Relaxed surfaces of Cs2GeTe8Sc6 (P-31m)

Miller indices refer to the conventional cell with roughly a = 7.2 Å, c = 12.5 Å. A slab's termination, or an adsorbate's site, needn't be the most stable one. Unless it was free, the lattice is the bulk crystal's, which may come from another functional.

A (2-1-12) slab (8 Cs, 4 Ge, 24 Sc and 32 Te atoms), relaxed in r2SCAN+rVV10:
68
Lattice="12.4797 0 0 0 14.3499 0 0 0 26.6601" pbc="T T F"
Te 4.101 0.354 8.01
Te 8.379 0.354 8.01
Cs 2.323 3.762 8.108
Cs 10.157 3.762 8.108
Te 0 0.644 8.426
Te 4.097 7.061 8.849
Te 8.382 7.061 8.849
Te 4.169 10.93 8.806
Te 8.311 10.93 8.806
Sc 6.24 13.13 8.847
Te 0 6.954 8.919
Sc 1.932 13.016 8.906
Sc 10.548 13.016 8.906
Ge 0 10.973 8.952
Sc 1.895 9.079 9.12
Sc 10.584 9.079 9.12
Sc 6.24 8.91 9.292
Cs 4.034 1.869 11.434
Cs 8.445 1.869 11.434
Sc 4.289 6.951 11.702
Sc 8.191 6.951 11.702
Sc 0 11.216 11.711
Te 2.155 13.072 11.718
Te 10.325 13.072 11.718
Te 6.24 13.169 11.711
Te 2.11 4.974 11.914
Te 10.369 4.974 11.914
Sc 0 6.846 11.948
Ge 6.24 9.007 11.933
Sc 4.297 11.06 11.861
Sc 8.183 11.06 11.861
Te 6.24 4.903 11.961
Te 2.086 9.019 11.955
Te 10.394 9.019 11.955
Ge 0 7.031 14.727
Te 4.154 7.019 14.705
Te 8.326 7.019 14.705
Sc 6.24 9.192 14.712
Te 0 11.135 14.699
Te 4.13 11.063 14.746
Te 8.35 11.063 14.746
Sc 1.943 4.978 14.799
Sc 10.537 4.978 14.799
Te 0 2.869 14.949
Te 4.085 2.965 14.942
Te 8.395 2.965 14.942
Sc 6.24 4.822 14.949
Sc 1.951 9.087 14.958
Sc 10.529 9.087 14.958
Cs 2.206 14.169 15.226
Cs 10.274 14.169 15.226
Sc 0 7.128 17.368
Sc 4.345 6.959 17.54
Sc 8.135 6.959 17.54
Ge 6.24 5.065 17.708
Te 6.24 9.084 17.741
Sc 0 2.907 17.813
Sc 4.308 3.021 17.754
Sc 8.172 3.021 17.754
Te 2.142 8.977 17.811
Te 10.337 8.977 17.811
Te 2.071 5.108 17.854
Te 10.409 5.108 17.854
Te 6.24 1.043 18.235
Te 2.139 1.334 18.65
Te 10.341 1.334 18.65
Cs 3.917 12.276 18.552
Cs 8.563 12.276 18.552

A (2-1-12) slab (12 Cs, 6 Ge, 36 Sc and 48 Te atoms), relaxed in r2SCAN+rVV10:
102
Lattice="12.4797 0 0 0 14.3499 0 0 0 32.8911" pbc="T T F"
Te 4.108 0.355 8.022
Te 8.372 0.355 8.022
Te 0 0.51 8.125
Cs 2.283 3.695 8.163
Cs 10.197 3.695 8.163
Te 4.176 10.839 8.673
Te 8.304 10.839 8.673
Sc 1.942 12.934 8.743
Sc 10.538 12.934 8.743
Sc 6.24 13.084 8.751
Ge 0 10.876 8.867
Te 0 6.853 9.016
Te 4.096 6.95 8.967
Te 8.383 6.95 8.967
Sc 1.895 8.984 9.095
Sc 10.585 8.984 9.095
Sc 6.24 8.808 9.271
Cs 4.093 1.886 11.521
Cs 8.386 1.886 11.521
Te 2.151 13.072 11.536
Te 10.329 13.072 11.536
Sc 0 11.213 11.605
Te 6.24 13.148 11.595
Sc 4.293 11.046 11.719
Sc 8.187 11.046 11.719
Sc 4.29 6.964 11.843
Sc 8.19 6.964 11.843
Te 2.078 9.019 11.926
Ge 6.24 9.01 11.901
Te 10.402 9.019 11.926
Te 2.114 4.976 12.064
Te 10.366 4.976 12.064
Sc 0 6.851 12.085
Te 6.24 4.932 12.188
Te 0 11.245 14.596
Te 4.111 11.161 14.557
Te 8.369 11.161 14.557
Sc 6.24 9.287 14.664
Sc 1.938 5.117 14.936
Sc 10.542 5.117 14.936
Ge 0 7.138 14.895
Te 4.153 7.141 14.905
Te 8.327 7.141 14.905
Sc 1.929 9.173 14.907
Sc 10.551 9.173 14.907
Cs 2.128 14.337 14.916
Cs 10.352 14.337 14.916
Te 4.12 3.111 15.158
Te 8.36 3.111 15.158
Sc 6.24 5.012 15.18
Te 0 3.058 15.254
Te 6.24 9.362 17.637
Sc 0 7.408 17.711
Te 2.12 9.309 17.733
Te 10.36 9.309 17.733
Sc 4.311 3.247 17.984
Sc 8.169 3.247 17.984
Te 2.087 5.279 17.986
Ge 6.24 5.282 17.996
Te 10.392 5.279 17.986
Sc 4.302 7.303 17.955
Sc 8.178 7.303 17.955
Cs 4.112 12.433 17.975
Cs 8.368 12.433 17.975
Sc 0 3.133 18.227
Te 6.24 1.175 18.295
Te 2.129 1.259 18.334
Te 10.351 1.259 18.334
Te 0 7.488 20.704
Sc 6.24 5.569 20.806
Te 4.126 7.444 20.827
Te 8.353 7.444 20.827
Ge 0 3.41 20.991
Te 4.162 3.401 20.965
Te 8.317 3.401 20.965
Sc 1.95 5.456 21.048
Sc 10.53 5.456 21.048
Sc 1.947 1.375 21.172
Sc 10.533 1.375 21.172
Sc 6.24 1.207 21.286
Te 0 13.622 21.296
Cs 2.146 10.534 21.37
Cs 10.333 10.534 21.37
Te 4.089 13.698 21.355
Te 8.39 13.698 21.355
Sc 0 3.612 23.62
Sc 4.345 3.436 23.796
Sc 8.135 3.436 23.796
Te 2.144 5.47 23.924
Te 10.336 5.47 23.924
Te 6.24 5.567 23.875
Ge 6.24 1.544 24.025
Sc 0 13.686 24.14
Sc 4.298 13.836 24.148
Sc 8.182 13.836 24.148
Te 2.064 1.581 24.218
Te 10.415 1.581 24.218
Cs 3.957 8.725 24.728
Cs 8.523 8.725 24.728
Te 6.24 11.91 24.766
Te 2.132 12.065 24.869
Te 10.348 12.065 24.869

A (0001) slab (2 Cs, 1 Ge, 6 Sc and 8 Te atoms), relaxed in r2SCAN+rVV10:
17
Lattice="7.2051 0 0 -3.6026 6.2398 0 0 0 28.7899" pbc="T T F"
Cs 3.603 2.08 8.521
Te -1.183 2.151 11.095
Te 2.331 4.14 11.095
Te -1.148 6.189 11.095
Sc 4.973 0.032 12.7
Sc 1.144 1.917 12.7
Sc 4.691 4.291 12.7
Ge 0 0 14.395
Te 3.603 2.08 14.402
Te 0 4.16 14.388
Sc -1.088 1.949 16.09
Sc 2.459 4.323 16.09
Sc -1.37 6.208 16.09
Te 4.751 0.051 17.695
Te 1.271 2.1 17.695
Te 4.786 4.089 17.695
Cs 0 4.16 20.269

A (10-10) slab (4 Cs, 2 Ge, 12 Sc and 16 Te atoms), relaxed in r2SCAN+rVV10:
34
Lattice="7.2051 0 0 0 12.4099 0 0 0 26.8717" pbc="T T F"
Cs 0 6.205 7.838
Te 4.515 3.055 7.909
Te 2.691 9.355 7.909
Te 0 0 8.189
Sc 2.388 1.53 8.725
Sc 4.818 10.88 8.725
Sc 5.76 1.783 10.137
Sc 1.445 10.627 10.137
Te 1.048 3.35 10.318
Te 6.157 9.06 10.318
Ge 3.603 0 10.51
Te 0 0 12.367
Sc 2.428 1.74 12.386
Te 4.773 3.34 12.374
Cs 0 6.205 12.411
Te 2.432 9.07 12.374
Sc 4.778 10.67 12.386
Te 3.603 0 14.504
Sc 6.03 1.74 14.486
Te 1.171 3.34 14.497
Cs 3.603 6.205 14.461
Te 6.034 9.07 14.497
Sc 1.175 10.67 14.486
Ge 0 0 16.362
Te 4.651 3.35 16.554
Te 2.554 9.06 16.554
Sc 2.157 1.783 16.735
Sc 5.048 10.627 16.735
Sc 5.99 1.53 18.147
Sc 1.215 10.88 18.147
Te 3.603 0 18.682
Te 0.912 3.055 18.962
Cs 3.603 6.205 19.034
Te 6.293 9.355 18.962

A (10-11) slab (4 Cs, 2 Ge, 12 Sc and 16 Te atoms), relaxed in r2SCAN+rVV10 with the first 16 atoms held:
34
Lattice="7.2051 0 0 3.6026 13.8903 0 0 0 28.717" pbc="T T F"
Te 2.375 4.382 11.989
Sc 5.836 9.799 12.333
Cs 3.603 0.872 12.5
Sc 4.719 5.9 12.537
Te 8.353 11.231 13.053
Te 7.205 7.35 13.429
Te 5.978 3.489 13.765
Sc 2.486 8.931 14.061
Sc 8.322 4.835 14.656
Te 4.83 10.276 14.952
Te 3.603 6.415 15.288
Te 2.455 2.534 15.664
Sc 6.088 7.865 16.18
Cs 7.205 12.893 16.217
Sc 4.972 3.966 16.384
Te 8.433 9.383 16.728
Te 2.673 6.788 8.056
Cs 1.817 3.232 8.499
Sc 4.902 7.613 9.409
Te 7.232 9.258 9.694
Te 6.169 5.243 10.054
Sc 8.631 6.81 10.662
Sc 9.669 10.415 10.764
Te 4.633 12.065 10.828
Ge 3.627 8.222 11.665
Ge 7.181 5.544 17.052
Te 6.174 1.7 17.889
Sc 1.138 3.35 17.953
Sc 2.176 6.955 18.055
Te 4.639 8.523 18.663
Te 3.575 4.508 19.023
Sc 5.906 6.153 19.308
Cs 8.991 10.533 20.218
Te 8.135 6.977 20.661

A (11-20) slab (6 Cs, 3 Ge, 18 Sc and 24 Te atoms), relaxed in r2SCAN+rVV10 with the first 17 atoms held:
51
Lattice="12.4099 0 0 0 12.4797 0 0 0 28.4947" pbc="T T F"
Sc 1.696 0 12.878
Te 9.111 4.114 13.02
Te 9.111 8.366 13.02
Te 9.111 0 13.1
Sc 1.696 4.306 13.131
Sc 1.696 8.174 13.131
Te 0 2.08 14.247
Cs 6.205 2.08 14.247
Ge 0 6.24 14.247
Te 0 10.4 14.247
Cs 6.205 10.4 14.247
Te 3.299 0 15.395
Sc 10.714 4.306 15.364
Sc 10.714 8.174 15.364
Te 3.299 4.114 15.475
Te 3.299 8.366 15.475
Sc 10.714 0 15.617
Te 2.401 4.078 7.874
Te 2.401 8.402 7.874
Te 3.129 0 8.258
Cs 5.634 2.967 9.081
Cs 5.634 9.512 9.081
Sc 1.707 6.24 9.472
Sc 1.613 1.935 9.593
Sc 1.613 10.545 9.593
Te 12.231 4.174 10.673
Te 12.231 8.306 10.673
Ge 12.326 0 10.755
Te 3.357 6.24 11.787
Sc 10.865 1.918 11.92
Te 3.277 2.171 11.888
Te 3.277 10.309 11.888
Sc 10.865 10.561 11.92
Sc 10.82 6.24 12.176
Sc 1.59 6.24 16.319
Sc 1.544 1.918 16.574
Te 9.133 2.171 16.607
Te 9.133 10.309 16.607
Sc 1.544 10.561 16.574
Te 9.052 6.24 16.708
Ge 0.083 0 17.74
Te 0.179 4.174 17.821
Te 0.179 8.306 17.821
Sc 10.797 1.935 18.902
Sc 10.797 10.545 18.902
Sc 10.703 6.24 19.023
Cs 6.776 2.967 19.413
Cs 6.776 9.512 19.413
Te 9.281 0 20.237
Te 10.009 4.078 20.621
Te 10.009 8.402 20.621

A (11-22) slab (8 Cs, 4 Ge, 24 Sc and 32 Te atoms), relaxed in r2SCAN+rVV10 with the first 44 atoms held:
68
Lattice="12.4797 0 0 0 14.3499 0 0 0 33.2848" pbc="T T F"
Te 2.126 0.149 12.564
Te 10.354 0.149 12.564
Sc 0 6.206 13.049
Sc 4.306 6.333 13.267
Sc 8.174 6.333 13.267
Sc 1.934 2.712 13.786
Sc 10.546 2.712 13.786
Sc 6.24 2.839 14.005
Te 0 8.855 14.421
Te 4.114 8.895 14.49
Te 8.366 8.895 14.49
Te 2.08 5.427 15.085
Ge 6.24 5.427 15.085
Te 10.4 5.427 15.085
Cs 4.16 12.602 15.085
Cs 8.32 12.602 15.085
Te 0 1.998 15.748
Te 4.114 1.958 15.679
Te 8.366 1.958 15.679
Sc 6.24 8.015 16.165
Sc 1.934 8.141 16.383
Sc 10.546 8.141 16.383
Sc 4.306 4.521 16.902
Sc 8.174 4.521 16.902
Sc 0 4.647 17.12
Te 6.24 10.664 17.537
Te 2.126 10.704 17.605
Te 10.354 10.704 17.605
Cs 2.08 0.06 18.2
Cs 10.4 0.06 18.2
Ge 0 7.235 18.2
Te 4.16 7.235 18.2
Te 8.32 7.235 18.2
Te 2.126 3.767 18.795
Te 10.354 3.767 18.795
Te 6.24 3.807 18.864
Sc 0 9.824 19.28
Sc 4.306 9.95 19.498
Sc 8.174 9.95 19.498
Sc 1.934 6.329 20.017
Sc 10.546 6.329 20.017
Sc 6.24 6.456 20.236
Te 4.114 12.513 20.721
Te 8.366 12.513 20.721
Te 0 2.852 8.783
Sc 1.901 4.23 10.543
Sc 10.579 4.23 10.543
Sc 0 1.185 11.203
Te 2.1 6.901 11.186
Te 10.38 6.901 11.186
Te 6.24 7.236 11.478
Cs 2.365 10.529 11.715
Cs 10.115 10.529 11.715
Te 4.199 3.566 11.98
Te 8.281 3.566 11.98
Ge 0 3.656 12.261
Ge 6.24 9.006 21.023
Te 2.041 9.096 21.304
Te 10.438 9.096 21.304
Cs 3.875 2.133 21.569
Cs 8.605 2.133 21.569
Te 0 5.426 21.807
Te 4.14 5.761 22.098
Te 8.34 5.761 22.098
Sc 6.24 11.477 22.082
Sc 4.339 8.432 22.741
Sc 8.141 8.432 22.741
Te 6.24 9.81 24.502

A (11-22) slab (12 Cs, 6 Ge, 36 Sc and 48 Te atoms), relaxed in r2SCAN+rVV10 with the first 46 atoms held:
102
Lattice="12.4797 0 0 0 14.3499 0 0 0 39.5159" pbc="T T F"
Te 0 1.998 15.748
Te 4.114 1.958 15.679
Te 8.366 1.958 15.679
Sc 6.24 8.015 16.165
Sc 1.934 8.141 16.383
Sc 10.546 8.141 16.383
Sc 4.306 4.521 16.902
Sc 8.174 4.521 16.902
Sc 0 4.647 17.12
Te 6.24 10.664 17.537
Te 2.126 10.704 17.605
Te 10.354 10.704 17.605
Cs 2.08 0.06 18.2
Cs 10.4 0.06 18.2
Ge 0 7.235 18.2
Te 4.16 7.235 18.2
Te 8.32 7.235 18.2
Te 2.126 3.767 18.795
Te 10.354 3.767 18.795
Te 6.24 3.807 18.864
Sc 0 9.824 19.28
Sc 4.306 9.95 19.498
Sc 8.174 9.95 19.498
Sc 1.934 6.329 20.017
Sc 10.546 6.329 20.017
Sc 6.24 6.456 20.236
Te 0 12.473 20.652
Te 4.114 12.513 20.721
Te 8.366 12.513 20.721
Cs 4.16 1.869 21.316
Cs 8.32 1.869 21.316
Te 2.08 9.044 21.316
Ge 6.24 9.044 21.316
Te 10.4 9.044 21.316
Te 4.114 5.575 21.91
Te 8.366 5.575 21.91
Te 0 5.615 21.979
Sc 6.24 11.632 22.396
Sc 1.934 11.759 22.614
Sc 10.546 11.759 22.614
Sc 4.306 8.138 23.133
Sc 8.174 8.138 23.133
Sc 0 8.265 23.351
Te 2.126 14.322 23.837
Te 6.24 14.282 23.768
Te 10.354 14.322 23.837
Te 0 2.919 8.792
Sc 1.831 4.21 10.645
Sc 10.648 4.21 10.645
Sc 0 1.238 11.188
Te 2.074 6.903 11.187
Te 10.405 6.903 11.187
Te 6.24 7.374 11.334
Cs 2.543 10.506 11.558
Cs 9.936 10.506 11.558
Te 4.215 3.578 11.983
Te 8.264 3.578 11.983
Te 2.213 0.086 12.287
Te 10.267 0.086 12.287
Ge 0 3.643 12.422
Sc 0 6.321 13.149
Sc 4.357 6.361 13.091
Sc 8.123 6.361 13.091
Sc 2.056 2.581 13.856
Sc 10.424 2.581 13.856
Sc 6.24 3.113 14.03
Te 0 8.958 14.36
Te 4.087 8.875 14.504
Te 8.393 8.875 14.504
Te 2.095 5.434 15.084
Te 10.385 5.434 15.084
Ge 6.24 5.486 15.1
Cs 4.035 12.569 15.056
Cs 8.445 12.569 15.056
Ge 0 10.794 24.416
Te 4.145 10.846 24.432
Te 8.335 10.846 24.432
Cs 2.205 3.71 24.46
Cs 10.275 3.71 24.46
Te 2.153 7.404 25.012
Te 10.327 7.404 25.012
Te 6.24 7.322 25.156
Sc 0 13.167 25.486
Sc 4.184 13.699 25.66
Sc 8.296 13.699 25.66
Sc 1.883 9.919 26.424
Sc 10.597 9.919 26.424
Sc 6.24 9.959 26.366
Ge 6.24 12.637 27.094
Te 4.027 1.844 27.229
Te 8.453 1.844 27.229
Te 2.025 12.701 27.533
Te 10.455 12.701 27.533
Cs 3.697 5.773 27.958
Cs 8.783 5.773 27.958
Te 0 8.906 28.182
Sc 6.24 0.692 28.328
Te 4.165 9.377 28.329
Te 8.314 9.377 28.329
Sc 4.408 12.07 28.871
Sc 8.071 12.07 28.871
Te 6.24 13.361 30.724

A (2-1-13) slab (8 Cs, 4 Ge, 24 Sc and 32 Te atoms), relaxed in r2SCAN+rVV10 with the first 32 atoms held:
68
Lattice="12.4797 0 0 6.2398 16.4564 0 0 0 27.2469" pbc="T T F"
Te 4.114 5.311 11.89
Te 8.366 5.311 11.89
Te 12.48 5.259 11.95
Sc 10.546 7.346 11.993
Sc 14.414 7.346 11.993
Sc 6.24 7.18 12.184
Te 4.16 9.358 12.265
Te 8.32 9.358 12.265
Ge 12.48 9.358 12.265
Sc 6.24 11.537 12.346
Sc 10.546 11.371 12.537
Sc 14.414 11.371 12.537
Te 8.366 13.406 12.64
Te 16.594 13.406 12.64
Te 12.48 13.458 12.58
Cs 10.4 16.404 13.623
Cs 14.56 16.404 13.623
Te 2.126 2.945 14.607
Te 10.354 2.945 14.607
Te 6.24 2.893 14.667
Sc 4.306 4.98 14.71
Sc 8.174 4.98 14.71
Sc 12.48 4.814 14.901
Ge 6.24 6.992 14.982
Te 10.4 6.992 14.982
Te 14.56 6.992 14.982
Sc 12.48 9.171 15.063
Sc 4.306 9.005 15.254
Sc 8.174 9.005 15.254
Te 6.24 11.092 15.297
Te 10.354 11.04 15.357
Te 14.606 11.04 15.357
Cs 4.352 4.887 8.182
Te 10.325 7.776 9.146
Te 14.632 7.782 9.115
Te 6.286 7.741 9.168
Te 10.428 11.727 9.412
Te 14.533 11.697 9.435
Te 6.21 15.71 9.427
Sc 4.354 9.812 9.484
Sc 8.174 9.823 9.488
Sc 12.46 9.568 9.642
Ge 6.245 11.711 9.604
Te 10.329 15.723 9.619
Te 14.608 15.679 9.601
Sc 12.462 13.95 9.83
Sc 16.749 13.739 9.864
Sc 8.189 13.764 9.869
Cs 10.197 2.416 10.341
Cs 1.954 2.09 10.963
Cs 16.766 14.261 16.284
Cs 8.523 13.934 16.906
Sc 6.257 2.401 17.416
Sc 1.971 2.612 17.383
Sc 10.531 2.587 17.378
Te 8.391 0.628 17.628
Te 4.111 0.672 17.646
Ge 12.474 4.639 17.643
Sc 6.259 6.783 17.605
Te 12.51 0.641 17.82
Te 8.291 4.624 17.835
Te 4.187 4.654 17.812
Sc 10.546 6.528 17.758
Sc 14.365 6.539 17.763
Te 4.088 8.569 18.132
Te 8.394 8.574 18.101
Te 12.433 8.609 18.079
Cs 14.368 11.464 19.065
